Relaxed structures from a DFT study of Ta at the coincidence interface of Mo(110) with N-terminated WC-type TaN(0001)

They can include metastable forms and reference structures, such as a clean host or a free molecule. Learned potentials proposed many of the starting structures, and made any amorphous part.

A slab (Mo89N56Ta43), relaxed in r2SCAN with the first 43 atoms held:
188
Lattice="0 7.7175 0 -13.6428 0 0 0 0 34.03" pbc="T T F"
Ta -7.311 0.34 13.397
Ta -13.247 1.516 13.412
Ta -2.503 2.002 13.376
Ta -5.38 2.527 13.371
Ta -8.296 3.112 13.43
Ta -0.578 4.255 13.393
Ta -3.467 4.739 13.373
Ta -6.343 5.292 13.394
Ta -12.262 6.477 13.447
Ta -1.54 6.986 13.381
Ta -4.421 7.488 13.366
Ta -10.272 0.92 13.471
Ta -11.268 3.704 13.487
Ta -9.288 5.874 13.455
N -6.949 1.996 14.668
N -7.91 4.771 14.691
N -5.987 6.945 14.685
N -8.869 7.511 14.684
N -12.034 0.483 14.808
N -1.248 0.929 14.797
N -4.09 1.382 14.767
N -9.873 2.564 14.752
N -13.005 3.226 14.801
N -2.207 3.646 14.785
N -5.044 4.138 14.751
N -0.305 5.943 14.792
N -3.147 6.373 14.777
N -10.993 5.407 14.867
Mo -2.553 1.939 16.229
Mo -5.4 2.187 16.242
Mo -0.736 4.326 16.245
Mo -3.5 4.634 16.224
Mo -1.613 6.983 16.233
Mo -4.436 7.294 16.222
Mo -13.432 1.659 16.27
Mo -9.119 4.539 16.331
Mo -6.352 4.677 16.347
Mo -12.505 6.724 16.314
Mo -10.798 1.793 16.408
Mo -8.129 2.03 16.39
Mo -9.86 7.12 16.394
Mo -7.203 7.239 16.376
Mo -11.783 4.179 16.456
Ta -11.542 2.046 5.473
N -11.872 0.392 6.346
N -9.952 2.587 6.361
N -12.833 3.137 6.35
N -1.135 0.957 6.497
N -4.079 1.509 6.508
N -7.026 2.038 6.515
N -2.104 3.731 6.496
N -5.04 4.26 6.513
N -7.99 4.773 6.517
N -10.903 5.353 6.518
N -0.19 5.9 6.49
N -3.11 6.464 6.489
N -6.021 6.996 6.517
N -8.984 7.576 6.535
Ta -7.368 0.378 7.531
Ta -2.429 2.052 7.504
Ta -5.43 2.585 7.53
Ta -3.427 4.781 7.495
Ta -6.405 5.317 7.544
Ta -9.312 5.871 7.509
Ta -1.446 6.992 7.477
Ta -4.412 7.549 7.516
Ta -8.368 3.113 7.618
Ta -0.441 4.214 7.603
Ta -12.209 6.437 7.599
Ta -10.248 0.904 7.71
Ta -13.206 1.462 7.685
Ta -11.244 3.734 7.71
N -11.893 0.378 9.146
N -1.166 0.919 9.13
N -4.112 1.447 9.099
N -7.047 2.018 9.126
N -12.857 3.125 9.149
N -2.139 3.665 9.104
N -5.095 4.203 9.111
N -8.015 4.759 9.143
N -0.185 5.869 9.128
N -3.137 6.416 9.096
N -6.077 6.965 9.11
N -9.965 2.577 9.158
N -10.94 5.337 9.186
N -8.992 7.537 9.171
Ta -7.356 0.353 10.518
Ta -13.205 1.473 10.547
Ta -2.487 2.009 10.489
Ta -5.407 2.552 10.493
Ta -8.33 3.115 10.541
Ta -0.536 4.227 10.518
Ta -3.46 4.76 10.481
Ta -6.383 5.31 10.507
Ta -9.305 5.875 10.548
Ta -1.512 6.973 10.49
Ta -4.434 7.511 10.483
Ta -10.279 0.917 10.576
Ta -11.254 3.682 10.583
Ta -12.231 6.437 10.55
N -4.101 1.439 11.928
N -7.022 2.002 11.95
N -2.166 3.661 11.94
N -5.072 4.196 11.935
N -3.132 6.405 11.928
N -6.043 6.954 11.938
N -11.914 0.386 12.01
N -1.197 0.916 11.953
N -9.957 2.574 12.019
N -12.887 3.147 11.996
N -8.001 4.767 11.971
N -10.939 5.342 12.026
N -0.219 5.895 11.969
N -8.978 7.521 11.988
Mo -0.847 0.586 18.5
Mo -6.305 0.712 18.495
Mo -3.575 0.687 18.474
Mo -1.766 3.199 18.495
Mo -7.24 3.282 18.494
Mo -4.483 3.279 18.48
Mo -13.589 5.702 18.544
Mo -8.165 5.827 18.525
Mo -2.665 5.804 18.477
Mo -5.4 5.854 18.477
Mo -11.803 0.55 18.596
Mo -9.061 0.661 18.605
Mo -12.706 3.112 18.619
Mo -9.973 3.195 18.625
Mo -10.877 5.728 18.611
Mo -5.415 1.981 20.74
Mo -2.688 1.953 20.735
Mo -3.601 4.54 20.729
Mo -4.5 7.12 20.733
Mo -1.786 7.085 20.745
Mo -13.616 1.923 20.777
Mo -10.867 1.917 20.818
Mo -8.128 1.94 20.788
Mo -11.796 4.486 20.81
Mo -9.035 4.5 20.796
Mo -6.317 4.546 20.76
Mo -0.881 4.51 20.762
Mo -12.7 7.062 20.787
Mo -9.953 7.062 20.801
Mo -7.216 7.1 20.769
Mo -11.791 0.641 23.009
Mo -3.603 0.646 22.954
Mo -0.88 0.645 22.985
Mo -9.043 0.656 23.005
Mo -6.32 0.655 22.98
Mo -12.701 3.215 23.008
Mo -9.965 3.222 23.009
Mo -7.22 3.242 23.009
Mo -4.507 3.218 22.973
Mo -1.798 3.221 22.983
Mo -13.618 5.79 22.999
Mo -10.867 5.791 23.018
Mo -8.138 5.807 23.014
Mo -5.426 5.786 22.982
Mo -2.694 5.793 22.965
Mo -13.61 1.937 25.245
Mo -8.146 1.923 25.179
Mo -5.433 1.954 25.211
Mo -2.691 1.952 25.199
Mo -11.787 4.501 25.249
Mo -3.623 4.539 25.223
Mo -0.878 4.512 25.234
Mo -9.964 7.059 25.229
Mo -7.196 7.069 25.237
Mo -4.494 7.091 25.157
Mo -1.795 7.103 25.241
Mo -10.863 1.908 25.264
Mo -9.027 4.479 25.252
Mo -6.316 4.509 25.267
Mo -12.701 7.075 25.25
Mo -3.686 0.706 27.339
Mo -9.954 3.15 27.326
Mo -1.812 3.232 27.34
Mo -4.413 3.285 27.313
Mo -8.251 5.7 27.337
Mo -2.715 5.855 27.312
Mo -11.784 0.613 27.364
Mo -8.979 0.56 27.36
Mo -0.89 0.677 27.356
Mo -12.672 3.234 27.361
Mo -10.862 5.772 27.355
Mo -0.003 5.778 27.357
Mo -6.753 1.769 27.517
Mo -5.881 7.166 27.529

A slab (Mo88N56Ta43), relaxed in r2SCAN with the first 43 atoms held:
187
Lattice="0 7.7175 0 -13.6428 0 0 0 0 34.03" pbc="T T F"
Ta -7.311 0.34 13.397
Ta -13.247 1.516 13.412
Ta -2.503 2.002 13.376
Ta -5.38 2.527 13.371
Ta -8.296 3.112 13.43
Ta -0.578 4.255 13.393
Ta -3.467 4.739 13.373
Ta -6.343 5.292 13.394
Ta -12.262 6.477 13.447
Ta -1.54 6.986 13.381
Ta -4.421 7.488 13.366
Ta -10.272 0.92 13.471
Ta -11.268 3.704 13.487
Ta -9.288 5.874 13.455
N -6.949 1.996 14.668
N -7.91 4.771 14.691
N -5.987 6.945 14.685
N -8.869 7.511 14.684
N -12.034 0.483 14.808
N -1.248 0.929 14.797
N -4.09 1.382 14.767
N -9.873 2.564 14.752
N -13.005 3.226 14.801
N -2.207 3.646 14.785
N -5.044 4.138 14.751
N -0.305 5.943 14.792
N -3.147 6.373 14.777
N -10.993 5.407 14.867
Mo -2.553 1.939 16.229
Mo -5.4 2.187 16.242
Mo -0.736 4.326 16.245
Mo -3.5 4.634 16.224
Mo -1.613 6.983 16.233
Mo -4.436 7.294 16.222
Mo -13.432 1.659 16.27
Mo -9.119 4.539 16.331
Mo -6.352 4.677 16.347
Mo -12.505 6.724 16.314
Mo -10.798 1.793 16.408
Mo -8.129 2.03 16.39
Mo -9.86 7.12 16.394
Mo -7.203 7.239 16.376
Mo -11.783 4.179 16.456
N -1.132 0.949 6.517
N -4.056 1.506 6.498
N -6.983 2.056 6.526
N -12.827 3.148 6.547
N -2.106 3.708 6.507
N -5.032 4.263 6.503
N -7.958 4.809 6.543
N -0.158 5.907 6.531
N -3.081 6.466 6.499
N -6.008 7.019 6.512
N -11.854 0.388 6.557
N -9.906 2.596 6.564
N -10.88 5.349 6.565
N -8.932 7.561 6.554
Ta -2.457 2.037 7.529
Ta -5.388 2.59 7.528
Ta -3.433 4.795 7.524
Ta -6.366 5.344 7.542
Ta -1.482 6.996 7.541
Ta -4.41 7.551 7.521
Ta -7.344 0.38 7.556
Ta -10.271 0.921 7.597
Ta -13.181 1.476 7.572
Ta -8.321 3.133 7.576
Ta -11.241 3.676 7.6
Ta -0.509 4.236 7.557
Ta -9.297 5.885 7.591
Ta -12.211 6.433 7.587
N -1.173 0.915 9.124
N -4.109 1.458 9.104
N -7.05 2.01 9.132
N -2.151 3.668 9.113
N -5.091 4.213 9.109
N -8.026 4.768 9.15
N -0.197 5.879 9.139
N -3.129 6.421 9.106
N -6.071 6.968 9.118
N -11.9 0.367 9.166
N -9.968 2.568 9.173
N -12.867 3.125 9.156
N -10.934 5.325 9.175
N -8.999 7.526 9.162
Ta -7.361 0.352 10.521
Ta -13.203 1.473 10.536
Ta -2.483 2.011 10.494
Ta -5.409 2.554 10.493
Ta -8.336 3.112 10.542
Ta -0.534 4.226 10.519
Ta -3.458 4.762 10.489
Ta -6.385 5.311 10.509
Ta -1.508 6.977 10.504
Ta -4.433 7.515 10.487
Ta -10.284 0.916 10.566
Ta -11.256 3.676 10.572
Ta -9.31 5.872 10.559
Ta -12.229 6.434 10.555
N -4.101 1.441 11.929
N -2.164 3.663 11.944
N -5.073 4.197 11.937
N -3.132 6.407 11.933
N -6.044 6.954 11.939
N -11.914 0.385 12.007
N -1.191 0.92 11.956
N -7.022 2.002 11.95
N -9.959 2.572 12.016
N -12.886 3.145 11.994
N -8.001 4.765 11.974
N -10.94 5.336 12.027
N -0.218 5.894 11.973
N -8.981 7.523 11.99
Mo -0.846 0.588 18.5
Mo -6.305 0.713 18.5
Mo -3.574 0.69 18.471
Mo -1.764 3.202 18.493
Mo -7.238 3.285 18.495
Mo -4.482 3.281 18.482
Mo -13.587 5.705 18.543
Mo -8.163 5.83 18.526
Mo -2.665 5.806 18.48
Mo -5.399 5.856 18.478
Mo -11.8 0.553 18.596
Mo -9.06 0.663 18.603
Mo -12.705 3.115 18.618
Mo -9.969 3.198 18.628
Mo -10.876 5.73 18.61
Mo -5.408 1.985 20.739
Mo -2.69 1.958 20.738
Mo -3.597 4.543 20.726
Mo -4.5 7.121 20.739
Mo -1.784 7.09 20.743
Mo -13.612 1.927 20.774
Mo -10.864 1.923 20.817
Mo -8.123 1.95 20.794
Mo -11.792 4.493 20.809
Mo -9.033 4.508 20.794
Mo -0.879 4.514 20.76
Mo -6.314 4.551 20.76
Mo -12.698 7.068 20.784
Mo -9.945 7.068 20.805
Mo -7.216 7.109 20.768
Mo -11.788 0.648 23.007
Mo -9.045 0.663 23.005
Mo -6.316 0.663 22.979
Mo -3.593 0.654 22.951
Mo -0.875 0.652 22.982
Mo -12.697 3.224 23.005
Mo -9.964 3.23 23.005
Mo -7.219 3.244 23.007
Mo -4.516 3.232 22.99
Mo -1.791 3.222 22.978
Mo -13.614 5.795 22.996
Mo -10.866 5.805 23.014
Mo -8.121 5.808 23.031
Mo -5.421 5.8 22.98
Mo -2.689 5.8 22.962
Mo -13.605 1.944 25.242
Mo -8.14 1.95 25.17
Mo -5.405 1.928 25.208
Mo -2.677 1.949 25.196
Mo -11.786 4.514 25.246
Mo -3.586 4.535 25.219
Mo -0.872 4.514 25.23
Mo -12.699 7.083 25.248
Mo -9.969 7.078 25.229
Mo -7.211 7.123 25.245
Mo -4.49 7.086 25.152
Mo -1.785 7.107 25.237
Mo -10.864 1.921 25.261
Mo -9.055 4.504 25.252
Ta -6.316 4.525 25.423
Mo -3.669 0.688 27.344
Mo -9.954 3.16 27.327
Mo -4.391 3.246 27.325
Mo -2.709 5.857 27.311
Mo -11.786 0.622 27.369
Mo -9.002 0.582 27.371
Mo -0.884 0.683 27.359
Mo -12.674 3.244 27.36
Mo -1.799 3.231 27.355
Mo -8.283 5.742 27.363
Mo -13.641 5.782 27.357
Mo -10.876 5.785 27.374
Mo -6.751 1.763 27.51
Mo -5.891 7.159 27.533

A slab (Mo88N56Ta43), relaxed in r2SCAN with the first 43 atoms held:
187
Lattice="0 7.7175 0 -13.6428 0 0 0 0 34.03" pbc="T T F"
Ta -7.311 0.34 13.397
Ta -13.247 1.516 13.412
Ta -2.503 2.002 13.376
Ta -5.38 2.527 13.371
Ta -8.296 3.112 13.43
Ta -0.578 4.255 13.393
Ta -3.467 4.739 13.373
Ta -6.343 5.292 13.394
Ta -12.262 6.477 13.447
Ta -1.54 6.986 13.381
Ta -4.421 7.488 13.366
Ta -10.272 0.92 13.471
Ta -11.268 3.704 13.487
Ta -9.288 5.874 13.455
N -6.949 1.996 14.668
N -7.91 4.771 14.691
N -5.987 6.945 14.685
N -8.869 7.511 14.684
N -12.034 0.483 14.808
N -1.248 0.929 14.797
N -4.09 1.382 14.767
N -9.873 2.564 14.752
N -13.005 3.226 14.801
N -2.207 3.646 14.785
N -5.044 4.138 14.751
N -0.305 5.943 14.792
N -3.147 6.373 14.777
N -10.993 5.407 14.867
Mo -2.553 1.939 16.229
Mo -5.4 2.187 16.242
Mo -0.736 4.326 16.245
Mo -3.5 4.634 16.224
Mo -1.613 6.983 16.233
Mo -4.436 7.294 16.222
Mo -13.432 1.659 16.27
Mo -9.119 4.539 16.331
Mo -6.352 4.677 16.347
Mo -12.505 6.724 16.314
Mo -10.798 1.793 16.408
Mo -8.129 2.03 16.39
Mo -9.86 7.12 16.394
Mo -7.203 7.239 16.376
Mo -11.783 4.179 16.456
N -1.129 0.949 6.517
N -4.053 1.506 6.498
N -6.981 2.056 6.526
N -12.824 3.148 6.547
N -2.103 3.708 6.507
N -5.029 4.263 6.503
N -7.955 4.809 6.542
N -0.156 5.907 6.531
N -3.078 6.466 6.499
N -6.005 7.019 6.512
N -11.851 0.388 6.557
N -9.903 2.596 6.564
N -10.877 5.349 6.565
N -8.93 7.561 6.554
Ta -2.456 2.037 7.529
Ta -5.387 2.59 7.528
Ta -3.432 4.795 7.524
Ta -6.365 5.344 7.542
Ta -1.482 6.996 7.541
Ta -4.409 7.552 7.521
Ta -7.343 0.38 7.556
Ta -10.27 0.921 7.597
Ta -13.18 1.476 7.572
Ta -8.321 3.133 7.576
Ta -11.241 3.676 7.6
Ta -0.509 4.236 7.557
Ta -9.296 5.885 7.591
Ta -12.211 6.433 7.588
N -1.173 0.915 9.124
N -4.11 1.458 9.104
N -7.05 2.009 9.132
N -2.151 3.668 9.113
N -5.091 4.213 9.109
N -8.026 4.767 9.15
N -0.197 5.879 9.139
N -3.129 6.421 9.106
N -6.072 6.968 9.118
N -11.9 0.367 9.166
N -9.968 2.568 9.173
N -12.867 3.125 9.156
N -10.934 5.325 9.175
N -8.999 7.526 9.162
Ta -7.361 0.352 10.521
Ta -13.203 1.473 10.536
Ta -2.483 2.011 10.494
Ta -5.409 2.554 10.493
Ta -8.336 3.112 10.542
Ta -0.534 4.226 10.519
Ta -3.458 4.762 10.489
Ta -6.385 5.311 10.509
Ta -1.508 6.977 10.504
Ta -4.433 7.515 10.487
Ta -10.284 0.916 10.566
Ta -11.256 3.676 10.572
Ta -9.31 5.872 10.559
Ta -12.229 6.434 10.555
N -4.101 1.441 11.929
N -2.164 3.663 11.943
N -5.073 4.197 11.937
N -3.132 6.407 11.933
N -6.044 6.954 11.939
N -11.914 0.385 12.007
N -1.191 0.92 11.956
N -7.022 2.002 11.95
N -9.959 2.572 12.016
N -12.886 3.145 11.994
N -8.001 4.765 11.974
N -10.94 5.336 12.027
N -0.217 5.893 11.973
N -8.981 7.523 11.99
Mo -0.847 0.589 18.5
Mo -6.305 0.715 18.493
Mo -3.574 0.689 18.474
Mo -1.766 3.201 18.496
Mo -7.239 3.286 18.494
Mo -4.483 3.282 18.48
Mo -13.59 5.707 18.545
Mo -8.166 5.83 18.525
Mo -2.664 5.807 18.477
Mo -5.399 5.856 18.477
Mo -11.803 0.554 18.597
Mo -9.061 0.664 18.603
Mo -12.707 3.116 18.62
Mo -9.974 3.198 18.626
Mo -10.878 5.731 18.61
Mo -5.413 1.985 20.741
Mo -2.688 1.958 20.738
Mo -3.599 4.545 20.729
Mo -4.501 7.124 20.73
Mo -13.617 1.929 20.779
Mo -10.869 1.924 20.817
Mo -8.128 1.945 20.785
Mo -11.799 4.492 20.813
Mo -9.036 4.505 20.793
Mo -0.881 4.514 20.766
Mo -6.318 4.55 20.757
Mo -12.7 7.07 20.786
Mo -9.955 7.068 20.801
Mo -7.216 7.105 20.766
Mo -1.786 7.091 20.751
Mo -11.796 0.647 23.012
Mo -9.046 0.663 22.998
Mo -6.322 0.661 22.977
Mo -3.602 0.656 22.964
Mo -0.879 0.651 22.988
Mo -12.701 3.221 23.01
Mo -9.966 3.23 23.007
Mo -7.219 3.248 23.002
Mo -4.51 3.226 22.972
Mo -1.797 3.228 22.981
Mo -13.622 5.796 23.008
Mo -10.87 5.798 23.018
Mo -8.139 5.814 23.01
Mo -5.42 5.795 22.978
Mo -2.694 5.802 22.965
Mo -8.15 1.929 25.17
Mo -5.439 1.95 25.21
Mo -2.696 1.96 25.198
Mo -9.025 4.485 25.247
Mo -3.616 4.541 25.228
Mo -0.873 4.529 25.23
Mo -12.696 7.092 25.248
Mo -9.964 7.071 25.229
Mo -7.204 7.072 25.222
Mo -4.505 7.092 25.151
Mo -1.8 7.114 25.248
Mo -10.863 1.918 25.26
Mo -13.617 1.954 25.259
Mo -11.784 4.515 25.252
Mo -6.323 4.513 25.262
Mo -9.937 3.168 27.323
Mo -4.505 3.342 27.297
Mo -8.208 5.703 27.314
Mo -10.858 5.794 27.348
Mo -2.739 5.883 27.319
Mo -11.773 0.626 27.371
Mo -8.979 0.577 27.354
Mo -0.872 0.657 27.369
Mo -3.684 0.756 27.352
Mo -12.646 3.24 27.367
Ta -1.807 3.25 27.442
Mo -0.01 5.794 27.362
Mo -6.785 1.827 27.513
Mo -5.865 7.215 27.512

A slab (Mo88N56Ta43), relaxed in r2SCAN with the first 43 atoms held:
187
Lattice="0 7.7175 0 -13.6428 0 0 0 0 34.03" pbc="T T F"
Ta -7.311 0.34 13.397
Ta -13.247 1.516 13.412
Ta -2.503 2.002 13.376
Ta -5.38 2.527 13.371
Ta -8.296 3.112 13.43
Ta -0.578 4.255 13.393
Ta -3.467 4.739 13.373
Ta -6.343 5.292 13.394
Ta -12.262 6.477 13.447
Ta -1.54 6.986 13.381
Ta -4.421 7.488 13.366
Ta -10.272 0.92 13.471
Ta -11.268 3.704 13.487
Ta -9.288 5.874 13.455
N -6.949 1.996 14.668
N -7.91 4.771 14.691
N -5.987 6.945 14.685
N -8.869 7.511 14.684
N -12.034 0.483 14.808
N -1.248 0.929 14.797
N -4.09 1.382 14.767
N -9.873 2.564 14.752
N -13.005 3.226 14.801
N -2.207 3.646 14.785
N -5.044 4.138 14.751
N -0.305 5.943 14.792
N -3.147 6.373 14.777
N -10.993 5.407 14.867
Mo -2.553 1.939 16.229
Mo -5.4 2.187 16.242
Mo -0.736 4.326 16.245
Mo -3.5 4.634 16.224
Mo -1.613 6.983 16.233
Mo -4.436 7.294 16.222
Mo -13.432 1.659 16.27
Mo -9.119 4.539 16.331
Mo -6.352 4.677 16.347
Mo -12.505 6.724 16.314
Mo -10.798 1.793 16.408
Mo -8.129 2.03 16.39
Mo -9.86 7.12 16.394
Mo -7.203 7.239 16.376
Mo -11.783 4.179 16.456
N -1.13 0.949 6.517
N -4.054 1.506 6.498
N -6.981 2.056 6.526
N -12.825 3.148 6.547
N -2.104 3.708 6.506
N -5.03 4.263 6.503
N -7.955 4.809 6.543
N -0.156 5.907 6.531
N -3.078 6.466 6.499
N -6.006 7.019 6.512
N -11.852 0.388 6.557
N -9.903 2.596 6.564
N -10.878 5.349 6.565
N -8.93 7.561 6.554
Ta -2.456 2.037 7.529
Ta -5.387 2.59 7.528
Ta -3.432 4.795 7.524
Ta -6.365 5.344 7.542
Ta -1.482 6.996 7.541
Ta -4.409 7.552 7.521
Ta -7.343 0.38 7.556
Ta -10.27 0.921 7.597
Ta -13.18 1.476 7.572
Ta -8.321 3.133 7.576
Ta -11.241 3.676 7.599
Ta -0.509 4.236 7.557
Ta -9.296 5.885 7.591
Ta -12.211 6.433 7.587
N -1.173 0.915 9.124
N -4.11 1.458 9.104
N -7.05 2.009 9.132
N -2.151 3.668 9.113
N -5.091 4.213 9.109
N -8.026 4.767 9.15
N -0.197 5.879 9.139
N -3.129 6.421 9.105
N -6.072 6.968 9.118
N -11.9 0.367 9.166
N -9.968 2.568 9.173
N -12.867 3.125 9.156
N -10.934 5.325 9.175
N -8.999 7.526 9.162
Ta -7.361 0.352 10.521
Ta -13.203 1.473 10.536
Ta -2.483 2.011 10.493
Ta -5.409 2.554 10.493
Ta -8.336 3.112 10.542
Ta -0.534 4.226 10.519
Ta -3.458 4.762 10.489
Ta -6.385 5.311 10.509
Ta -1.508 6.977 10.504
Ta -4.433 7.515 10.487
Ta -10.284 0.916 10.566
Ta -11.256 3.676 10.572
Ta -9.31 5.872 10.559
Ta -12.229 6.434 10.555
N -4.101 1.441 11.929
N -2.164 3.663 11.943
N -5.073 4.197 11.937
N -3.132 6.407 11.933
N -6.044 6.954 11.939
N -11.914 0.385 12.007
N -1.191 0.92 11.956
N -7.022 2.002 11.95
N -9.959 2.572 12.016
N -12.885 3.145 11.994
N -8.001 4.766 11.974
N -10.94 5.336 12.027
N -0.217 5.893 11.973
N -8.982 7.523 11.99
Mo -0.842 0.589 18.5
Mo -6.299 0.716 18.496
Mo -3.571 0.693 18.472
Mo -1.762 3.202 18.496
Mo -7.238 3.285 18.494
Mo -4.479 3.283 18.481
Mo -13.585 5.709 18.543
Mo -8.164 5.832 18.526
Mo -2.66 5.81 18.477
Mo -5.394 5.859 18.479
Mo -11.796 0.557 18.596
Mo -9.056 0.666 18.605
Mo -12.706 3.119 18.618
Mo -9.97 3.199 18.622
Mo -10.875 5.733 18.608
Mo -5.406 1.988 20.738
Mo -2.681 1.956 20.73
Mo -3.596 4.547 20.729
Mo -4.494 7.124 20.738
Mo -1.782 7.096 20.746
Mo -13.607 1.932 20.774
Mo -10.861 1.929 20.813
Mo -8.12 1.952 20.782
Mo -11.785 4.499 20.811
Mo -9.026 4.512 20.796
Mo -0.879 4.518 20.765
Mo -6.31 4.558 20.751
Mo -12.694 7.071 20.786
Mo -9.942 7.079 20.804
Mo -7.207 7.107 20.763
Mo -11.781 0.655 23.006
Mo -9.032 0.655 23.006
Mo -6.32 0.657 22.979
Mo -3.597 0.656 22.974
Mo -0.871 0.658 22.987
Mo -12.692 3.229 23.002
Mo -9.951 3.231 23.016
Mo -4.492 3.249 22.959
Mo -1.786 3.238 22.972
Mo -7.217 3.251 23.009
Mo -13.605 5.806 22.995
Mo -10.864 5.8 23.012
Mo -8.131 5.806 23.01
Mo -5.408 5.812 22.987
Mo -2.686 5.813 22.976
Mo -10.859 1.947 25.242
Mo -13.601 1.954 25.232
Mo -8.144 1.953 25.24
Ta -5.4 1.952 25.216
Mo -2.663 1.951 25.218
Mo -11.776 4.524 25.248
Mo -0.862 4.525 25.214
Mo -3.605 4.55 25.235
Mo -12.685 7.094 25.243
Mo -9.953 7.096 25.233
Mo -4.492 7.078 25.243
Mo -1.772 7.098 25.231
Mo -9.041 4.524 25.255
Mo -6.307 4.541 25.253
Mo -7.197 7.071 25.253
Mo -3.581 0.74 27.319
Mo -7.222 3.155 27.328
Mo -2.596 5.817 27.342
Mo -11.774 0.637 27.36
Mo -9.039 0.636 27.365
Mo -6.363 0.674 27.363
Mo -0.845 0.702 27.358
Mo -9.975 3.198 27.369
Mo -4.434 3.225 27.36
Mo -12.692 3.268 27.357
Mo -1.783 3.263 27.354
Mo -13.636 5.825 27.363
Mo -10.83 5.794 27.373
Mo -8.226 5.798 27.354
